Relaxed structures: NaSbO3/PbHf0.25Ti0.75O3 on CaZr0.5Ge0.5O3(001)

Each layer is strained to the substrate's lattice, and an alloy is one ordered cell. In a superlattice, the layers' middles were held while the interfaces relaxed.

Bulk PbHf0.25Ti0.75O3, strained in its (001) plane, started from a⁻a⁻c⁻ tilts (PbHf0.25Ti0.75O3), relaxed in r2SCAN:
{"group": "P-1", "cell": {"a": 5.471, "b": 5.471, "c": 8.185, "alpha": 90.0, "beta": 90.01, "gamma": 90.0}, "sites": [["Hf", "1a", 0, 0, 0], ["O", "2i", 0.0001, 0.0012, 0.7435], ["O", "2i", 0.2043, 0.3118, 0.0005], ["O", "2i", 0.2321, 0.7321, 0.5005], ["O", "2i", 0.2679, 0.2321, 0.4995], ["O", "2i", 0.3118, 0.7957, 0.9995], ["O", "2i", 0.4999, 0.4987, 0.7481], ["Pb", "2i", 0.0001, 0.4999, 0.7427], ["Pb", "2i", 0.5, 0.9995, 0.2573], ["Ti", "1b", 0, 0, 0.5], ["Ti", "1e", 0.5, 0.5, 0], ["Ti", "1h", 0.5, 0.5, 0.5]]}

A superlattice of the two layers (3 Hf, 11 Na, 72 O, 13 Pb, 11 Sb and 10 Ti atoms), relaxed in r2SCAN:
120
Lattice="5.471 0 0 0 5.471 0 -0.0004 -0.0015 47.6609" pbc="T T T"
O 3.93 1.2 0.14
Ti 2.729 2.708 0.079
O 4.259 3.92 0.142
Na 5.461 2.59 1.84
Na 2.762 5.311 1.84
O 0.427 0.091 1.912
O 2.374 2.797 1.9
O 3.851 1.114 3.492
O 4.354 3.854 3.482
Sb 2.742 2.73 3.831
Sb 5.465 5.467 3.83
O 1.61 4.33 4.147
O 1.125 1.596 4.153
Na 2.694 0.19 5.734
O 3.216 2.611 5.744
Na 0.043 2.928 5.737
O 4.992 5.342 5.744
O 1.132 1.595 7.313
O 1.604 4.33 7.313
Sb 0 0 7.658
Sb 2.736 2.736 7.658
O 3.867 1.141 8.002
O 4.339 3.876 8.002
O 0.482 0.122 9.572
Na 5.43 2.539 9.572
O 2.254 2.858 9.572
Na 2.776 5.274 9.572
O 3.867 1.141 11.142
O 4.339 3.876 11.142
Sb 0 0 11.486
Sb 2.736 2.736 11.486
O 1.132 1.595 11.831
O 1.604 4.33 11.831
Na 2.695 0.197 13.401
O 3.217 2.613 13.401
Na 0.041 2.932 13.401
O 4.989 5.349 13.401
O 1.13 1.596 14.952
O 1.604 4.334 14.982
Sb 5.465 0.006 15.303
Sb 2.735 2.734 15.311
O 3.86 1.137 15.645
O 4.339 3.877 15.653
O 0.454 0.163 17.206
Na 5.44 2.56 17.222
O 2.269 2.817 17.22
Na 2.754 5.276 17.21
O 3.834 1.12 18.85
O 4.324 3.883 18.79
Sb 5.459 0 19.106
Sb 2.724 2.74 19.146
O 1.6 4.355 19.32
O 1.087 1.628 19.458
O 3.044 2.756 21.077
O 5.222 5.355 21.055
Pb 2.714 0.117 21.245
Na 5.457 2.844 21.235
O 1.174 1.67 22.969
Hf 0.002 0.035 23.131
O 1.667 4.317 23.128
Ti 2.753 2.77 23.207
O 3.792 1.143 23.274
O 4.327 3.806 23.272
O 2.634 2.679 25.19
Pb 0.014 2.805 25.211
O 0.095 5.454 25.234
Pb 2.744 0.073 25.261
Ti 0.012 0.058 27.205
O 4.158 1.385 27.188
Ti 2.725 2.791 27.24
O 1.287 3.983 27.25
O 4.05 4.114 27.171
O 1.454 1.25 27.27
Pb 2.749 0.062 29.201
O 2.768 2.703 29.241
Pb 5.452 2.79 29.191
O 5.436 5.42 29.202
Hf 0 -0.001 31.29
O 3.765 1.117 31.291
O 1.118 1.705 31.29
Ti 2.735 2.735 31.29
O 4.353 3.765 31.29
O 1.706 4.353 31.289
Pb 2.735 -0.001 33.396
Pb 0 2.735 33.396
O 2.734 2.736 33.352
O 0.001 5.469 33.39
Ti 0 -0.001 35.383
O 1.467 1.267 35.383
O 4.203 1.467 35.381
Ti 2.735 2.735 35.383
O 1.268 4.003 35.384
O 4.003 4.202 35.383
Pb 2.735 0 37.369
O 5.469 0 37.376
Pb -0.001 2.735 37.369
O 2.737 2.733 37.413
O 3.768 1.125 39.511
O 1.098 1.72 39.468
Ti 2.735 2.731 39.528
O 4.345 3.782 39.515
O 1.707 4.372 39.457
Hf 0.005 5.468 39.459
O 2.633 2.781 41.512
O 0.061 0.018 41.594
Pb 0.079 2.696 41.577
Pb 2.753 5.404 41.571
O 4.147 1.446 43.513
O 4.01 4.209 43.517
Ti 0.017 5.441 43.534
O 1.377 1.355 43.658
Ti 2.789 2.703 43.66
O 1.29 4.082 43.658
O 5.275 0.009 45.646
Pb 0.054 2.709 45.561
O 2.86 2.753 45.564
Pb 2.752 5.433 45.551
O 1.215 1.523 47.416
O 1.531 4.235 47.41
Sb 0.007 5.449 47.649
